Relaxed point defects in Sr3Ga2N4 (C2/c)

Each is one defect in a periodic cell, named by the atoms that it adds and removes. Nearby atoms may have rearranged, and its site needn't be the most stable one. Unless it was free, the lattice is the bulk crystal's, which may come from another functional.

Ga in place of one N atom (Ga17N31Sr24, charge +6), loosely relaxed in r2SCAN:
72
Lattice="0.2062 -8.7115 -5.7561 0.2062 8.7115 -5.7561 11.239 0 -0.0968" pbc="T T T"
N 2.264 -0.551 -11.065
Sr 11.424 0.94 -10.317
Ga 2.713 -1.217 -9.444
N 9.679 -0.615 -9.266
Sr 10.169 -3.174 -9.223
Ga 8.277 3.327 -9.217
Sr 4.759 1.24 -9.107
N 10.194 2.772 -8.85
N 7.301 1.619 -8.611
N 1.751 -2.636 -8.474
Ga 3.707 -3.484 -8.318
N 4.265 -1.383 -8.318
Sr 7.328 -1.15 -8.295
Ga 9.195 1.068 -8.272
Sr 1.623 3.199 -8.324
N 7.814 -3.663 -8.193
N 7.742 4.985 -8.224
Sr 11.207 -0.962 -7.349
Sr 5.987 -5.154 -7.198
Sr 5.935 3.477 -7.241
Ga 2.799 -1.869 -6.907
N 9.579 0.642 -6.367
Ga 8.162 5.418 -6.357
Ga 2.556 -7.622 -6.317
Sr 10.024 -5.504 -6.294
N 3.772 -3.536 -6.343
Ga 8.194 -3.286 -6.278
N 4.009 5.063 -6.303
Sr 4.578 7.536 -6.322
Sr 10.072 3.181 -6.213
N 10.052 5.995 -6.06
N 4.414 -7.003 -5.995
N 10.072 -2.719 -5.92
Ga 2.648 1.114 -5.861
N 4.459 1.642 -5.843
N 1.561 -5.965 -5.692
N 1.647 2.742 -5.696
Sr 1.474 5.533 -5.744
N 7.189 7.146 -5.741
N 7.261 -1.606 -5.634
Sr 4.962 -0.88 -5.64
Sr 7.205 -7.507 -5.536
N 2.103 -0.722 -5.525
Sr 7.302 1.327 -5.432
Ga 9.079 7.699 -5.412
Ga 3.419 -5.339 -5.342
N 7.69 -4.966 -5.341
Ga 9.093 -1.015 -5.314
Ga 3.573 3.434 -5.35
N 7.694 3.788 -5.317
Sr 1.208 -3.397 -5.137
Sr 11.283 0.881 -4.47
Sr 5.803 -3.547 -4.355
Sr 5.933 5.297 -4.409
N 9.485 -0.59 -3.459
N 3.96 3.717 -3.472
N 3.818 -5.02 -3.437
Ga 8.069 3.366 -3.404
Ga 2.475 -1.062 -3.35
Sr 9.882 -3.138 -3.209
N 9.966 2.766 -3.157
N 4.347 -1.604 -3.118
Sr 4.46 1.316 -3.03
N 7.112 1.662 -2.791
N 1.508 -2.751 -2.701
Sr 7.108 -1.179 -2.627
Sr 1.365 3.136 -2.602
Ga 3.429 -3.348 -2.469
N 1.97 0.622 -2.499
Ga 8.99 1.068 -2.501
Sr 11.227 -0.807 -1.611
N 9.385 0.667 -0.609

Ga in place of one N atom (Ga17N31Sr24, charge -2), relaxed in r2SCAN:
72
Lattice="0.2062 -8.7115 -5.7561 0.2062 8.7115 -5.7561 11.239 0 -0.0968" pbc="T T T"
N 2.304 -0.724 -11.03
Sr 11.527 0.79 -10.114
N 9.632 -0.671 -9.175
Ga 2.665 -1.054 -9.136
Sr 4.51 1.242 -9.12
Ga 8.229 3.324 -9.141
Sr 10.23 -3.182 -8.95
N 4.574 -1.575 -8.804
N 10.067 2.713 -8.704
N 7.263 1.558 -8.563
N 1.737 -2.751 -8.516
Sr 7.23 -1.207 -8.392
Sr 1.678 3.195 -8.317
N 7.801 -3.767 -8.191
Ga 3.64 -3.325 -8.151
Ga 9.159 1.024 -8.183
N 7.8 5.003 -8.183
N 2.165 0.636 -8.142
Sr 11.486 -0.832 -7.307
Sr 5.896 -5.268 -7.225
Sr 5.875 3.435 -7.238
Sr 9.816 -5.591 -6.369
Ga 2.542 -7.692 -6.267
N 4.207 -3.594 -6.286
Ga 8.109 -3.278 -6.289
N 9.599 0.638 -6.302
N 4.004 4.989 -6.257
Ga 8.172 5.353 -6.288
Sr 4.522 -1.119 -6.176
Ga 2.556 1.061 -6.248
Sr 10.117 3.148 -6.119
Sr 4.483 7.52 -6.099
N 4.548 -7.195 -5.974
N 10.001 -2.69 -6.012
N 4.448 1.615 -5.869
N 10.064 5.916 -5.873
N 7.203 -1.536 -5.733
N 7.203 7.067 -5.672
Ga 1.308 -5.759 -5.63
Sr 1.557 -2.998 -5.556
N 1.613 2.772 -5.615
Sr 7.14 1.172 -5.497
Sr 1.552 5.55 -5.469
Sr 7.138 -7.547 -5.43
Ga 9.107 -1.023 -5.361
Ga 3.558 -5.242 -5.307
N 7.604 -4.955 -5.277
N 2.083 -0.598 -5.302
Ga 3.526 3.331 -5.282
N 7.641 3.701 -5.341
Ga 9.089 7.632 -5.334
Sr 5.776 5.237 -4.363
Sr 5.789 -3.385 -4.339
Sr 0.172 0.823 -4.32
N 9.53 -0.708 -3.459
Ga 8.038 3.287 -3.473
N 4.044 -4.937 -3.359
Sr 10.091 -3.271 -3.421
Ga 2.478 -1.042 -3.388
N 3.921 3.726 -3.385
Sr 4.401 1.17 -3.168
N 9.913 2.677 -3.217
N 4.379 -1.569 -2.996
N 7.122 1.561 -2.861
Sr 1.443 3.132 -2.793
N 1.543 -2.743 -2.743
Sr 7.098 -1.218 -2.534
N 1.992 0.585 -2.458
Ga 9.004 0.962 -2.545
Ga 3.447 -3.314 -2.412
Sr 0.077 -0.847 -1.422
N 9.303 0.561 -0.609

Ga in place of one N atom (Ga17N31Sr24, charge +3, atomic moments summing to 0.6 μB), loosely relaxed in r2SCAN:
72
Lattice="0.2062 -8.7115 -5.7561 0.2062 8.7115 -5.7561 11.239 0 -0.0968" pbc="T T T"
Sr 11.527 0.805 -10.284
Ga 2.626 -1.149 -9.29
Sr 4.695 1.151 -9.297
N 9.72 -0.654 -9.249
Ga 8.232 3.306 -9.239
Sr 10.23 -3.152 -9.095
Sr 1.466 3.425 -8.969
N 4.515 -1.587 -8.863
N 10.15 2.721 -8.927
N 7.278 1.565 -8.673
N 1.711 -2.815 -8.611
Sr 7.274 -1.187 -8.383
Ga 9.173 1.016 -8.317
N 7.814 -3.707 -8.239
Ga 3.628 -3.331 -8.207
N 7.747 4.934 -8.213
Sr 11.472 -0.785 -7.308
Sr 5.913 3.383 -7.276
Sr 5.952 -5.106 -7.208
Ga 2.711 1.694 -7.032
Ga 2.557 -7.661 -6.362
N 9.53 0.642 -6.406
N 3.967 -3.655 -6.29
Ga 8.177 -3.312 -6.346
Sr 10.075 3.185 -6.321
N 4.021 4.908 -6.252
Ga 8.147 5.355 -6.323
Sr 10.079 -5.541 -6.244
Sr 4.406 -1.124 -6.192
Sr 4.513 7.395 -6.089
N 4.439 -7.089 -6.037
N 10.069 -2.712 -6.032
N 10.053 5.937 -6.033
N 7.173 -1.609 -5.756
N 1.611 -5.969 -5.736
Sr 1.512 -3.108 -5.672
N 7.22 7.096 -5.732
Sr 7.236 -7.525 -5.565
N 4.246 1.511 -5.627
Sr 1.493 5.489 -5.643
Ga 3.513 -5.349 -5.407
N 7.7 -4.965 -5.354
Ga 9.044 -1.047 -5.438
Sr 7.165 1.164 -5.396
N 1.662 2.646 -5.427
Ga 9.106 7.635 -5.394
N 2.054 8.082 -5.436
N 7.674 3.676 -5.346
N 1.947 -0.734 -5.198
Ga 3.588 3.399 -5.139
Ga 2.512 0.992 -4.682
Sr 11.024 0.9 -4.457
Sr 5.753 -3.433 -4.395
Sr 5.865 5.237 -4.358
N 3.892 -5.061 -3.466
N 9.381 -0.649 -3.498
Sr 9.893 -3.142 -3.386
Ga 8.082 3.331 -3.433
Ga 2.466 -1.237 -3.325
N 3.971 3.71 -3.311
N 9.939 2.727 -3.076
N 4.338 -1.688 -2.939
Sr 4.647 1.169 -2.829
N 1.5 -2.859 -2.718
N 2.029 0.652 -2.658
N 7.117 1.621 -2.75
Sr 7.043 -1.282 -2.603
Sr 1.41 3.196 -2.642
Ga 3.43 -3.463 -2.389
Ga 8.947 1.013 -2.448
Sr 11.238 -0.896 -1.655
N 9.424 0.601 -0.6

Ga in place of one N atom (Ga17N31Sr24, charge +1, atomic moments summing to 0.5 μB), loosely relaxed in r2SCAN:
72
Lattice="0.2062 -8.7115 -5.7561 0.2062 8.7115 -5.7561 11.239 0 -0.0968" pbc="T T T"
N 2.312 -0.652 -11
Sr 11.457 0.724 -10.06
N 9.605 -0.662 -9.159
Ga 8.24 3.334 -9.156
Ga 2.635 -1.036 -9.084
Sr 10.225 -3.144 -8.972
Sr 4.446 1.223 -9.05
N 4.559 -1.554 -8.825
N 10.071 2.719 -8.716
N 7.237 1.604 -8.561
N 1.758 -2.763 -8.489
Sr 7.215 -1.19 -8.381
N 7.819 -3.716 -8.234
Ga 3.697 -3.307 -8.241
Ga 9.136 1.036 -8.157
N 7.752 5.01 -8.219
N 2.099 0.632 -8.09
Sr 1.45 3.149 -8.031
Sr 6.077 -5.267 -7.35
Sr 5.901 3.452 -7.256
Sr 11.452 -0.895 -7.214
N 4.214 -3.681 -6.384
N 3.95 4.908 -6.408
Ga 2.642 -7.755 -6.257
Ga 8.128 -3.273 -6.303
N 9.566 0.641 -6.278
Ga 8.166 5.382 -6.334
Sr 9.927 -5.527 -6.208
Sr 4.541 -1.124 -6.169
Ga 2.532 1.028 -6.193
Sr 10.056 3.163 -6.076
Sr 4.528 7.444 -6.15
N 4.606 -7.207 -6.037
N 10.003 -2.71 -5.973
N 4.434 1.594 -5.928
N 10.05 5.937 -5.894
N 7.177 -1.576 -5.689
N 7.199 7.093 -5.723
Ga 3.826 -5.408 -5.631
Sr 7.129 1.18 -5.494
N 1.596 2.747 -5.503
Sr 7.148 -7.545 -5.407
Sr 1.778 -2.98 -5.422
N 7.638 3.708 -5.37
Sr 1.552 5.582 -5.432
N 7.622 -4.969 -5.314
Ga 9.082 -1.017 -5.319
Ga 3.519 3.309 -5.322
Ga 9.068 7.643 -5.334
Ga 1.532 -5.762 -5.171
N 2.062 -0.582 -5.214
Sr 5.786 -3.409 -4.359
Sr 11.37 0.865 -4.38
Sr 5.824 5.237 -4.4
N 3.395 -5.041 -3.731
Ga 8.104 3.317 -3.49
Sr 10.071 -3.206 -3.388
N 9.506 -0.667 -3.42
N 3.945 3.737 -3.448
Ga 2.418 -0.985 -3.306
Sr 4.407 1.198 -3.222
N 4.289 -1.651 -3.067
N 9.967 2.752 -3.103
N 7.156 1.595 -2.886
N 1.434 -2.668 -2.699
Sr 1.481 3.2 -2.731
Sr 7.096 -1.18 -2.595
Ga 3.262 -3.345 -2.505
Ga 9.015 1.02 -2.475
N 1.965 0.679 -2.363
Sr 11.253 -0.873 -1.505
N 9.366 0.629 -0.551

Ga in place of one N atom (Ga17N31Sr24, charge +5, atomic moments summing to 0.5 μB), loosely relaxed in r2SCAN:
72
Lattice="0.2062 -8.7115 -5.7561 0.2062 8.7115 -5.7561 11.239 0 -0.0968" pbc="T T T"
N 2.279 -0.58 -11.088
Sr 11.448 0.948 -10.293
Ga 2.636 -1.058 -9.344
N 9.676 -0.614 -9.258
Sr 10.179 -3.167 -9.203
Ga 8.271 3.332 -9.217
Sr 4.719 1.236 -9.072
N 10.181 2.781 -8.847
N 7.301 1.62 -8.607
N 1.748 -2.634 -8.472
Ga 3.713 -3.448 -8.371
N 4.292 -1.444 -8.347
Sr 7.31 -1.15 -8.303
Ga 9.194 1.071 -8.266
Sr 1.624 3.175 -8.315
N 7.812 -3.665 -8.195
N 7.743 4.995 -8.226
Sr 11.241 -0.927 -7.35
Sr 5.962 -5.159 -7.212
Sr 5.93 3.478 -7.248
Ga 2.8 -1.898 -6.9
N 3.777 -3.563 -6.365
N 9.587 0.65 -6.359
Ga 8.167 5.416 -6.352
Ga 2.548 -7.634 -6.312
Sr 10.022 -5.511 -6.282
Ga 8.191 -3.285 -6.279
N 4.016 5.042 -6.303
Sr 4.55 7.536 -6.294
Sr 10.098 3.184 -6.196
Ga 2.617 1.084 -6.071
N 4.41 -7.01 -5.991
N 10.053 5.996 -6.048
N 10.072 -2.726 -5.92
N 4.45 1.625 -5.88
N 1.557 -5.963 -5.69
N 1.642 2.744 -5.704
Sr 1.522 5.563 -5.67
N 7.19 7.143 -5.733
N 7.266 -1.597 -5.639
Sr 4.954 -0.874 -5.642
Sr 7.19 -7.506 -5.53
N 2.125 -0.755 -5.495
Sr 7.305 1.324 -5.445
Ga 3.552 3.391 -5.361
Ga 9.082 7.703 -5.404
Ga 3.42 -5.341 -5.347
N 7.676 -4.966 -5.345
Ga 9.107 -1.014 -5.312
N 7.698 3.784 -5.32
Sr 1.205 -3.395 -5.123
Sr 11.334 0.886 -4.464
Sr 5.793 -3.54 -4.36
Sr 5.923 5.286 -4.419
N 9.499 -0.592 -3.457
N 3.949 3.711 -3.484
N 3.825 -5.008 -3.444
Ga 2.475 -1.063 -3.361
Ga 8.074 3.365 -3.406
Sr 9.894 -3.139 -3.201
N 4.355 -1.596 -3.105
Sr 4.429 1.306 -3.07
N 9.973 2.771 -3.147
N 7.115 1.66 -2.802
N 1.51 -2.748 -2.692
Sr 7.103 -1.169 -2.617
Sr 1.385 3.153 -2.579
Ga 3.425 -3.347 -2.459
N 1.967 0.627 -2.495
Ga 9.002 1.065 -2.503
Sr 11.242 -0.816 -1.598
N 9.382 0.667 -0.606

Ga in place of one N atom (Ga17N31Sr24, charge -1, atomic moments summing to 0.5 μB), loosely relaxed in r2SCAN:
72
Lattice="0.2062 -8.7115 -5.7561 0.2062 8.7115 -5.7561 11.239 0 -0.0968" pbc="T T T"
N 2.3 -0.699 -11.036
Sr 11.491 0.799 -10.126
N 9.642 -0.66 -9.187
Ga 2.659 -1.038 -9.135
Sr 4.549 1.23 -9.06
Ga 8.232 3.323 -9.149
Sr 10.214 -3.168 -8.978
N 4.564 -1.578 -8.795
N 10.085 2.719 -8.729
N 7.27 1.563 -8.557
N 1.729 -2.756 -8.507
Sr 7.244 -1.213 -8.4
Sr 1.68 3.204 -8.288
N 7.797 -3.77 -8.188
Ga 3.636 -3.322 -8.164
N 2.156 0.654 -8.159
Ga 9.163 1.031 -8.186
N 7.8 4.999 -8.189
Sr 11.478 -0.835 -7.312
Sr 5.888 -5.27 -7.226
Sr 5.886 3.449 -7.227
Sr 9.812 -5.576 -6.371
Ga 2.565 -7.72 -6.304
N 4.149 -3.629 -6.28
Ga 8.104 -3.274 -6.291
N 9.596 0.636 -6.308
Ga 2.552 1.057 -6.253
N 3.995 4.988 -6.258
Ga 8.175 5.357 -6.295
Sr 4.53 -1.137 -6.162
Sr 10.108 3.147 -6.122
Sr 4.501 7.507 -6.089
N 10.006 -2.701 -6.017
N 4.522 -7.178 -5.942
N 4.444 1.61 -5.881
N 10.068 5.922 -5.891
N 7.202 -1.538 -5.735
N 7.199 7.069 -5.676
Ga 1.313 -5.784 -5.612
N 1.605 2.772 -5.609
Sr 1.57 -2.985 -5.541
Sr 7.148 1.178 -5.496
Sr 7.127 -7.55 -5.425
Ga 9.108 -1.026 -5.362
Sr 1.557 5.565 -5.449
Ga 3.597 -5.268 -5.264
N 7.604 -4.963 -5.288
N 2.086 -0.6 -5.307
Ga 3.519 3.33 -5.286
N 7.65 3.705 -5.339
Ga 9.085 7.632 -5.346
Sr 5.785 5.23 -4.357
Sr 5.8 -3.395 -4.339
Sr 0.163 0.822 -4.329
N 9.527 -0.701 -3.46
Ga 8.042 3.288 -3.471
Sr 10.075 -3.253 -3.416
Ga 2.479 -1.045 -3.391
N 3.909 3.721 -3.387
N 4.042 -4.949 -3.347
Sr 4.417 1.169 -3.193
N 9.928 2.694 -3.198
N 4.377 -1.574 -3.001
N 7.126 1.566 -2.852
N 1.539 -2.749 -2.757
Sr 1.45 3.114 -2.787
Sr 7.101 -1.219 -2.545
N 1.999 0.589 -2.468
Ga 9.01 0.969 -2.54
Ga 3.444 -3.31 -2.412
Sr 0.067 -0.852 -1.43
N 9.302 0.57 -0.605

Ga in place of one Sr atom (Ga17N32Sr23, charge +1), loosely relaxed in r2SCAN:
72
Lattice="0.2062 -8.7115 -5.7561 0.2062 8.7115 -5.7561 11.239 0 -0.0968" pbc="T T T"
N 1.939 -0.532 -10.935
Ga 0.385 0.301 -10.046
N 10.038 -0.53 -9.315
Ga 8.241 3.333 -9.189
Ga 2.592 -1.078 -9.102
Sr 10.258 -3.23 -8.984
Sr 4.571 1.193 -8.979
N 4.496 -1.55 -8.802
N 10.162 2.835 -8.849
N 7.392 1.544 -8.626
Sr 1.55 3.04 -8.563
N 1.707 -2.799 -8.538
Sr 7.328 -1.153 -8.316
N 1.989 0.605 -8.262
Ga 9.339 1.094 -8.288
N 7.775 -3.681 -8.22
Ga 3.614 -3.336 -8.192
N 7.755 4.996 -8.2
Sr 5.863 3.469 -7.25
Sr 5.898 -5.243 -7.248
Sr 0.259 -0.909 -7.129
N 9.614 0.632 -6.373
N 4.004 -3.721 -6.294
Ga 8.188 -3.358 -6.308
Ga 2.476 1.077 -6.285
N 3.983 5.035 -6.278
Ga 8.146 5.38 -6.303
Ga 2.423 -7.619 -6.208
Sr 10.113 3.185 -6.191
Sr 4.437 7.562 -6.187
Sr 4.486 -1.175 -6.095
N 4.391 1.596 -5.989
N 4.367 -7.167 -5.862
Sr 10.213 -5.684 -5.936
N 10.059 -2.754 -5.946
N 10.053 5.915 -5.946
N 1.599 -5.879 -5.651
N 7.228 -1.583 -5.701
N 1.583 2.791 -5.69
N 7.264 7.159 -5.687
Sr 7.178 -7.521 -5.509
Sr 7.203 1.212 -5.477
Sr 1.502 5.483 -5.509
Sr 1.566 -3.155 -5.445
Ga 9.119 -1.028 -5.361
Ga 9.172 7.643 -5.393
Ga 3.517 -5.382 -5.3
N 7.663 -4.998 -5.33
N 2.051 -0.601 -5.292
Ga 3.493 3.343 -5.338
N 7.649 3.718 -5.32
Sr 5.78 -3.447 -4.37
Sr 11.392 0.919 -4.419
Sr 5.777 5.293 -4.37
N 9.495 -0.598 -3.452
N 3.893 -4.994 -3.408
Ga 2.428 -1.028 -3.38
Ga 8.054 3.339 -3.407
N 3.903 3.716 -3.425
Sr 9.986 -3.143 -3.283
Sr 4.344 1.215 -3.262
N 9.963 2.789 -3.059
N 4.323 -1.577 -3.046
N 1.491 -2.753 -2.781
N 7.146 1.593 -2.76
Sr 7.071 -1.174 -2.639
Sr 1.438 3.182 -2.559
Ga 9.059 1.078 -2.453
Ga 3.368 -3.351 -2.436
N 1.934 0.631 -2.367
Sr 11.281 -0.891 -1.591
N 9.532 0.611 -0.489

Ga in place of one Sr atom (Ga17N32Sr23, charge -1), loosely relaxed in r2SCAN:
72
Lattice="0.2062 -8.7115 -5.7561 0.2062 8.7115 -5.7561 11.239 0 -0.0968" pbc="T T T"
N 2.273 -0.659 -11.041
Ga 11.127 0.589 -10.233
N 9.689 -0.605 -9.271
Ga 2.649 -1.019 -9.165
Ga 8.184 3.371 -9.173
Sr 4.627 1.191 -9.061
Sr 10.247 -3.169 -8.955
N 4.583 -1.604 -8.832
Sr 1.515 2.792 -8.74
N 10.046 2.881 -8.736
N 7.294 1.581 -8.595
N 1.708 -2.746 -8.531
Sr 7.27 -1.194 -8.33
N 7.781 -3.699 -8.215
Ga 3.616 -3.298 -8.198
Ga 9.2 1.103 -8.226
N 7.676 5.018 -8.21
N 2.378 0.569 -8.053
Sr 5.892 -5.209 -7.252
Sr 0.333 -0.749 -7.284
Sr 5.813 3.451 -7.244
N 4.035 -3.651 -6.292
Ga 8.19 -3.347 -6.297
N 9.616 0.646 -6.347
N 3.972 4.986 -6.275
Ga 8.109 5.331 -6.323
Ga 2.441 -7.633 -6.18
Sr 4.427 -1.127 -6.192
Ga 2.576 1.081 -6.194
Sr 4.437 7.519 -6.164
Sr 10.154 3.175 -6.142
Sr 10.215 -5.668 -5.991
N 10.08 -2.755 -5.966
N 10.009 5.913 -5.958
N 4.412 -7.099 -5.93
N 4.475 1.617 -5.804
N 1.656 -5.8 -5.745
N 7.241 -1.587 -5.709
N 7.163 7.087 -5.731
N 1.598 2.764 -5.62
Sr 7.142 -7.501 -5.492
Sr 1.533 -3.115 -5.466
Sr 1.529 5.517 -5.516
Ga 3.53 -5.331 -5.355
Ga 9.143 -1.032 -5.369
Sr 7.159 1.191 -5.441
Ga 9.032 7.585 -5.389
N 7.655 -4.987 -5.329
Ga 3.499 3.338 -5.273
N 7.659 3.686 -5.331
N 2.032 -0.612 -5.244
Sr 5.725 -3.395 -4.368
Sr 5.767 5.256 -4.381
Sr 0.163 0.881 -4.299
N 3.867 -5.003 -3.43
N 9.495 -0.622 -3.443
Ga 8.055 3.337 -3.414
N 3.888 3.738 -3.383
Ga 2.404 -1.038 -3.343
Sr 10.008 -3.155 -3.239
Sr 4.343 1.203 -3.183
N 4.291 -1.598 -3.017
N 9.947 2.772 -3.022
N 7.114 1.601 -2.789
N 1.442 -2.758 -2.746
Sr 7.052 -1.189 -2.616
Sr 1.449 3.18 -2.592
Ga 9.008 1.049 -2.464
Ga 3.299 -3.403 -2.424
N 1.904 0.65 -2.363
Sr 0.055 -0.842 -1.368
N 9.328 0.574 -0.531
